Relaxed structures: Pm-3m SrTiO3(100) on I-4 Hg2GeSe4(001)

4 cells of SrTiO3(100) on 2 of Hg2GeSe4(001), with [011] along [010]; the film is strained by +3.8% and +3.8% in the plane and −1.8% along its normal. The learned potential PET-MAD placed the film on the substrate, for up to three pairs of terminations. DFT then relaxed up to 6 Å on each side of the interface, with the rest of the substrate held and the rest of the film rigid, and the same atoms of each slab alone.

The interface (8 Ge, 16 Hg, 60 O, 32 Se, 20 Sr and 20 Ti atoms), relaxed in r2SCAN+rVV10:
156
Lattice="0 5.7278 0 -11.4556 0 0 0 0 53.76" pbc="T T F"
Hg -2.869 0 6.757
Se -10.265 1.366 6.882
Se -6.923 4.375 6.878
Se -4.727 1.613 7.007
Se -1.006 4.122 7.01
Hg -8.589 2.868 8.24
Ge -11.277 0.021 8.446
Ge -5.908 5.713 8.443
Hg -2.868 2.866 8.748
Se -1.426 1.017 9.964
Se -7.272 1.161 9.966
Se -9.914 4.573 9.964
Se -4.305 4.714 9.962
Hg -5.728 2.864 11.298
Hg 0 2.864 11.298
Se -9.679 1.368 12.637
Se -3.952 1.368 12.637
Se -7.504 4.359 12.637
Se -1.776 4.359 12.637
Hg -5.728 0 14.131
Hg 0 0 14.131
Ge -8.592 2.864 14.131
Ge -2.864 2.864 14.131
Se -7.096 1.776 15.624
Se -1.368 1.776 15.624
Se -10.087 3.952 15.624
Se -4.359 3.952 15.624
Hg -8.592 0 16.964
Hg -2.864 0 16.964
Se -10.368 1.496 18.303
Se -4.64 1.496 18.303
Se -6.815 4.232 18.303
Se -1.088 4.232 18.303
Ge -5.728 0 19.797
Ge 0 0 19.797
Hg -8.592 2.864 19.797
Hg -2.864 2.864 19.797
Se -7.223 1.088 21.29
Se -1.496 1.088 21.29
Se -9.96 4.64 21.29
Se -4.232 4.64 21.29
Hg -5.737 2.869 22.595
Hg 0 2.864 22.633
Se -3.948 1.443 23.947
Se -1.816 4.319 23.908
Se -9.706 1.314 23.953
Se -7.522 4.356 23.96
Hg -5.542 5.537 25.299
Hg -0.216 0.062 25.397
Ge -8.594 2.795 25.408
Ge -2.862 2.883 25.533
Se -10.144 3.936 26.846
Se -6.984 1.828 26.893
Se -1.365 1.806 26.953
Se -4.104 4.22 26.993
Hg -8.242 5.449 27.69
O -7.736 4.799 29.73
O -10.619 1.725 29.879
O -4.935 1.718 29.877
O -2.057 4.911 29.897
Sr -2.358 1.809 30.01
Sr -5.129 4.83 30.048
Sr -8.025 2.036 30.093
Sr -10.97 4.82 30.06
Ti -10.912 1.895 31.693
Ti -5.164 1.904 31.691
O -6.464 3.299 31.684
O -0.751 3.266 31.695
O -3.618 3.362 31.697
O -9.332 3.462 31.676
Ti -2.315 4.75 31.705
O -3.568 0.436 31.843
O -9.226 0.494 31.791
O -6.448 0.471 31.792
O -0.673 0.468 31.847
Ti -8.016 4.836 31.765
O -7.848 4.717 33.646
O -10.665 1.95 33.667
Sr -7.936 1.929 33.739
O -4.998 1.93 33.674
Sr -2.22 1.899 33.719
Sr -10.834 4.743 33.729
O -2.108 4.704 33.68
Sr -5.047 4.763 33.726
O -9.313 0.466 35.567
O -6.449 0.466 35.567
O -3.585 0.466 35.567
O -0.721 0.466 35.567
Ti -10.745 1.898 35.567
Ti -5.017 1.898 35.567
O -9.313 3.33 35.567
O -6.449 3.33 35.567
O -3.585 3.33 35.567
O -0.721 3.33 35.567
Ti -7.881 4.762 35.567
Ti -2.153 4.762 35.567
O -10.745 1.898 37.483
Sr -7.881 1.898 37.483
O -5.017 1.898 37.483
Sr -2.153 1.898 37.483
Sr -10.745 4.762 37.483
O -7.881 4.762 37.483
Sr -5.017 4.762 37.483
O -2.153 4.762 37.483
O -9.313 0.466 39.398
O -6.449 0.466 39.398
O -3.585 0.466 39.398
O -0.721 0.466 39.398
Ti -10.745 1.898 39.398
Ti -5.017 1.898 39.398
O -9.313 3.33 39.398
O -6.449 3.33 39.398
O -3.585 3.33 39.398
O -0.721 3.33 39.398
Ti -7.881 4.762 39.398
Ti -2.153 4.762 39.398
O -10.745 1.898 41.313
Sr -7.881 1.898 41.313
O -5.017 1.898 41.313
Sr -2.153 1.898 41.313
Sr -10.745 4.762 41.313
O -7.881 4.762 41.313
Sr -5.017 4.762 41.313
O -2.153 4.762 41.313
O -9.264 0.434 43.218
O -3.536 0.434 43.218
O -6.398 0.495 43.219
O -0.67 0.495 43.219
Ti -10.915 1.895 43.204
Ti -5.187 1.895 43.204
O -6.4 3.298 43.218
O -0.672 3.298 43.218
O -9.261 3.359 43.219
O -3.534 3.359 43.219
Ti -8.051 4.759 43.204
Ti -2.323 4.759 43.204
O -10.664 1.895 45.133
O -4.936 1.895 45.133
O -7.8 4.759 45.133
O -2.072 4.759 45.133
Sr -8.01 1.897 45.262
Sr -2.282 1.897 45.262
Sr -10.874 4.761 45.262
Sr -5.146 4.761 45.262
Ti -10.919 1.899 46.938
Ti -5.191 1.899 46.938
Ti -8.055 4.763 46.938
Ti -2.327 4.763 46.938
O -9.233 0.417 47.012
O -3.505 0.417 47.012
O -6.368 0.508 47.014
O -0.64 0.508 47.014
O -6.369 3.281 47.012
O -0.641 3.281 47.012
O -9.232 3.372 47.014
O -3.504 3.372 47.014

The strained slab of Pm-3m SrTiO3(100) alone (60 O, 20 Sr and 20 Ti atoms), relaxed in r2SCAN+rVV10:
100
Lattice="0 5.7278 0 -11.4556 0 0 0 0 30.24" pbc="T T F"
O -10.647 2.041 6.538
O -4.919 2.04 6.538
O -7.784 4.627 6.538
O -2.057 4.629 6.538
Sr -8.04 1.982 6.787
Sr -2.312 1.98 6.787
Sr -10.903 4.687 6.787
Sr -5.175 4.687 6.787
O -9.316 0.438 8.38
O -3.588 0.437 8.38
O -6.452 0.502 8.379
O -0.724 0.502 8.38
Ti -10.893 1.896 8.386
Ti -5.166 1.895 8.386
Ti -8.03 4.773 8.386
Ti -2.302 4.772 8.386
O -6.438 3.297 8.499
O -0.711 3.298 8.499
O -9.303 3.371 8.499
O -3.575 3.37 8.499
O -10.694 1.859 10.351
Sr -7.938 1.9 10.427
O -4.966 1.858 10.352
Sr -2.21 1.9 10.426
Sr -10.802 4.768 10.426
O -7.83 4.809 10.352
Sr -5.074 4.768 10.426
O -2.102 4.809 10.352
O -9.307 0.47 12.251
O -6.443 0.47 12.251
O -3.579 0.47 12.251
O -0.715 0.47 12.251
Ti -10.739 1.902 12.251
Ti -5.011 1.902 12.251
O -9.307 3.334 12.251
O -6.443 3.334 12.251
O -3.579 3.334 12.251
O -0.715 3.334 12.251
Ti -7.875 4.766 12.251
Ti -2.147 4.766 12.251
O -10.739 1.902 14.166
Sr -7.875 1.902 14.166
O -5.011 1.902 14.166
Sr -2.147 1.902 14.166
Sr -10.739 4.766 14.166
O -7.875 4.766 14.166
Sr -5.011 4.766 14.166
O -2.147 4.766 14.166
O -9.307 0.47 16.082
O -6.443 0.47 16.082
O -3.579 0.47 16.082
O -0.715 0.47 16.082
Ti -10.739 1.902 16.082
Ti -5.011 1.902 16.082
O -9.307 3.334 16.082
O -6.443 3.334 16.082
O -3.579 3.334 16.082
O -0.715 3.334 16.082
Ti -7.875 4.766 16.082
Ti -2.147 4.766 16.082
O -10.739 1.902 17.997
Sr -7.875 1.902 17.997
O -5.011 1.902 17.997
Sr -2.147 1.902 17.997
Sr -10.739 4.766 17.997
O -7.875 4.766 17.997
Sr -5.011 4.766 17.997
O -2.147 4.766 17.997
O -9.258 0.438 19.901
O -3.53 0.438 19.901
O -6.391 0.499 19.902
O -0.664 0.499 19.902
Ti -10.909 1.899 19.888
Ti -5.181 1.899 19.888
O -6.394 3.302 19.901
O -0.666 3.302 19.901
O -9.255 3.363 19.902
O -3.527 3.363 19.902
Ti -8.045 4.763 19.888
Ti -2.317 4.763 19.888
O -10.658 1.899 21.817
O -4.93 1.899 21.817
O -7.794 4.763 21.817
O -2.066 4.763 21.817
Sr -8.004 1.901 21.946
Sr -2.276 1.901 21.946
Sr -10.868 4.765 21.946
Sr -5.14 4.765 21.946
Ti -10.912 1.903 23.621
Ti -5.185 1.903 23.621
Ti -8.049 4.767 23.621
Ti -2.321 4.767 23.621
O -9.227 0.421 23.695
O -3.499 0.421 23.695
O -6.362 0.512 23.697
O -0.634 0.512 23.697
O -6.363 3.285 23.695
O -0.635 3.285 23.695
O -9.226 3.376 23.697
O -3.498 3.376 23.697

The interface (8 Ge, 16 Hg, 60 O, 32 Se, 20 Sr and 20 Ti atoms), relaxed in r2SCAN+rVV10:
156
Lattice="0 5.7278 0 -11.4556 0 0 0 0 53.76" pbc="T T F"
Hg -2.869 0 6.826
Se -6.923 4.375 6.947
Se -10.265 1.366 6.951
Se -4.727 1.613 7.076
Se -1.006 4.122 7.079
Hg -8.589 2.868 8.309
Ge -11.277 0.021 8.515
Ge -5.908 5.713 8.513
Hg -2.868 2.866 8.817
Se -1.426 1.017 10.033
Se -7.272 1.161 10.035
Se -9.914 4.573 10.033
Se -4.305 4.714 10.031
Hg -5.728 2.864 11.367
Hg 0 2.864 11.367
Se -9.679 1.368 12.706
Se -3.952 1.368 12.706
Se -7.504 4.359 12.706
Se -1.776 4.359 12.706
Hg -5.728 0 14.2
Hg 0 0 14.2
Ge -8.592 2.864 14.2
Ge -2.864 2.864 14.2
Se -7.096 1.776 15.694
Se -1.368 1.776 15.694
Se -10.087 3.952 15.694
Se -4.359 3.952 15.694
Hg -8.592 0 17.033
Hg -2.864 0 17.033
Se -10.368 1.496 18.372
Se -4.64 1.496 18.372
Se -6.815 4.232 18.372
Se -1.088 4.232 18.372
Ge -5.728 0 19.866
Ge 0 0 19.866
Hg -8.592 2.864 19.866
Hg -2.864 2.864 19.866
Se -7.223 1.088 21.359
Se -1.496 1.088 21.359
Se -9.96 4.64 21.359
Se -4.232 4.64 21.359
Hg -5.759 2.886 22.694
Hg -0.049 2.906 22.677
Se -9.666 1.369 23.958
Se -3.909 1.477 23.983
Se -7.484 4.415 24.043
Se -1.789 4.308 24.096
Hg -0.108 0.276 25.391
Hg -5.392 5.643 25.427
Ge -8.606 2.891 25.451
Ge -2.863 2.853 25.681
Se -7.018 1.762 26.875
Se -10.28 3.85 26.861
Se -1.804 1.276 27.053
Se -4.463 3.879 27.058
Hg -8.683 0.007 27.529
O -5.708 0.052 29.657
O -2.799 0.023 29.816
O 0.001 0.001 29.753
Ti -1.159 1.347 29.807
Ti -6.814 1.481 29.839
O -8.548 2.719 29.818
O -11.379 2.781 29.795
Ti -3.967 4.356 29.81
O -8.637 5.491 29.752
O -5.662 2.828 29.923
O -2.813 2.984 29.865
Ti -9.823 3.991 29.854
Sr -6.912 4.346 31.543
Sr -9.792 1.214 31.561
O -7.141 1.271 31.645
O -1.379 1.416 31.646
Sr -4.035 1.455 31.566
Sr -1.216 4.223 31.566
O -10.021 4.202 31.651
O -4.299 4.418 31.65
O -11.375 0.005 33.549
O -5.699 2.812 33.519
O -2.827 2.883 33.519
O -5.651 0.006 33.618
Ti -6.884 1.398 33.57
Ti -1.154 1.381 33.569
O -11.415 2.818 33.598
O -8.562 2.774 33.569
Ti -9.752 4.19 33.585
Ti -4.027 4.304 33.558
O -8.518 5.581 33.553
O -2.781 5.687 33.587
Sr -9.92 1.389 35.47
O -7.056 1.389 35.47
Sr -4.192 1.389 35.47
O -1.328 1.389 35.47
O -9.92 4.253 35.47
Sr -7.056 4.253 35.47
O -4.192 4.253 35.47
Sr -1.328 4.253 35.47
Ti -7.056 1.389 37.385
Ti -1.328 1.389 37.385
O -11.352 2.821 37.385
O -8.488 2.821 37.385
O -5.624 2.821 37.385
O -2.76 2.821 37.385
Ti -9.92 4.253 37.385
Ti -4.192 4.253 37.385
O -11.352 5.685 37.385
O -8.488 5.685 37.385
O -5.624 5.685 37.385
O -2.76 5.685 37.385
Sr -9.92 1.389 39.301
O -7.056 1.389 39.301
Sr -4.192 1.389 39.301
O -1.328 1.389 39.301
O -9.92 4.253 39.301
Sr -7.056 4.253 39.301
O -4.192 4.253 39.301
Sr -1.328 4.253 39.301
Ti -7.056 1.389 41.216
Ti -1.328 1.389 41.216
O -11.352 2.821 41.216
O -8.488 2.821 41.216
O -5.624 2.821 41.216
O -2.76 2.821 41.216
Ti -9.92 4.253 41.216
Ti -4.192 4.253 41.216
O -11.352 5.685 41.216
O -8.488 5.685 41.216
O -5.624 5.685 41.216
O -2.76 5.685 41.216
Sr -9.845 1.388 43.043
Sr -4.117 1.388 43.043
Sr -6.981 4.252 43.043
Sr -1.253 4.252 43.043
O -7.108 1.388 43.111
O -1.38 1.388 43.111
O -9.972 4.252 43.111
O -4.244 4.252 43.111
O -11.348 2.785 45.03
O -5.62 2.785 45.03
O -8.484 2.857 45.029
O -2.756 2.857 45.029
O -8.484 5.649 45.03
O -2.756 5.649 45.03
O -11.348 5.721 45.029
O -5.62 5.721 45.029
Ti -6.893 1.39 45.083
Ti -1.165 1.39 45.083
Ti -9.757 4.253 45.083
Ti -4.029 4.253 45.083
Sr -9.745 1.387 46.678
Sr -4.017 1.387 46.678
Sr -6.881 4.251 46.678
Sr -1.153 4.251 46.678
O -7.152 1.39 46.929
O -1.424 1.39 46.929
O -10.016 4.254 46.929
O -4.288 4.254 46.929

The strained slab of Pm-3m SrTiO3(100) alone (60 O, 20 Sr and 20 Ti atoms), relaxed in r2SCAN+rVV10:
100
Lattice="0 5.7278 0 -11.4556 0 0 0 0 30.24" pbc="T T F"
O -8.414 0.005 6.547
O -2.686 0.005 6.547
O -8.414 2.777 6.547
O -2.686 2.777 6.547
O -11.278 2.868 6.546
O -5.55 2.868 6.546
O -11.277 5.64 6.548
O -5.55 5.641 6.548
Ti -7.242 1.392 6.614
Ti -1.514 1.392 6.614
Ti -10.106 4.255 6.614
Ti -4.378 4.255 6.614
Sr -10.053 1.392 8.292
Sr -4.326 1.392 8.292
Sr -7.19 4.257 8.292
Sr -1.462 4.257 8.292
O -6.984 1.39 8.418
O -1.256 1.39 8.418
O -9.848 4.253 8.418
O -4.12 4.253 8.418
Ti -7.242 1.391 10.346
Ti -1.514 1.391 10.346
O -8.454 2.792 10.335
O -2.726 2.792 10.335
O -11.317 2.852 10.335
O -5.589 2.852 10.335
Ti -10.105 4.254 10.346
Ti -4.378 4.255 10.346
O -11.318 5.656 10.334
O -8.453 5.716 10.334
O -5.59 5.656 10.334
O -2.725 5.716 10.334
Sr -9.933 1.391 12.241
O -7.069 1.391 12.241
Sr -4.205 1.391 12.241
O -1.341 1.391 12.241
O -9.933 4.255 12.241
Sr -7.069 4.255 12.241
O -4.205 4.255 12.241
Sr -1.341 4.255 12.241
Ti -7.069 1.391 14.157
Ti -1.341 1.391 14.157
O -11.365 2.823 14.157
O -8.501 2.823 14.157
O -5.637 2.823 14.157
O -2.773 2.823 14.157
Ti -9.933 4.255 14.157
Ti -4.205 4.255 14.157
O -11.365 5.687 14.157
O -8.501 5.687 14.157
O -5.637 5.687 14.157
O -2.773 5.687 14.157
Sr -9.933 1.391 16.072
O -7.069 1.391 16.072
Sr -4.205 1.391 16.072
O -1.341 1.391 16.072
O -9.933 4.255 16.072
Sr -7.069 4.255 16.072
O -4.205 4.255 16.072
Sr -1.341 4.255 16.072
Ti -7.069 1.391 17.987
Ti -1.341 1.391 17.987
O -11.365 2.823 17.987
O -8.501 2.823 17.987
O -5.637 2.823 17.987
O -2.773 2.823 17.987
Ti -9.933 4.255 17.987
Ti -4.205 4.255 17.987
O -11.365 5.687 17.987
O -8.501 5.687 17.987
O -5.637 5.687 17.987
O -2.773 5.687 17.987
Sr -9.858 1.39 19.814
Sr -4.13 1.39 19.814
Sr -6.994 4.254 19.814
Sr -1.266 4.254 19.814
O -7.121 1.391 19.882
O -1.393 1.391 19.882
O -9.985 4.254 19.882
O -4.257 4.254 19.882
O -11.361 2.788 21.801
O -5.633 2.788 21.801
O -8.497 2.86 21.8
O -2.769 2.86 21.8
O -11.361 5.723 21.8
O -8.497 5.651 21.801
O -5.633 5.723 21.8
O -2.769 5.651 21.801
Ti -6.906 1.392 21.854
Ti -1.178 1.392 21.854
Ti -9.77 4.256 21.854
Ti -4.042 4.256 21.854
Sr -9.758 1.389 23.449
Sr -4.03 1.389 23.449
Sr -6.894 4.253 23.449
Sr -1.166 4.253 23.449
O -7.165 1.393 23.7
O -1.437 1.393 23.7
O -10.029 4.256 23.7
O -4.301 4.256 23.7
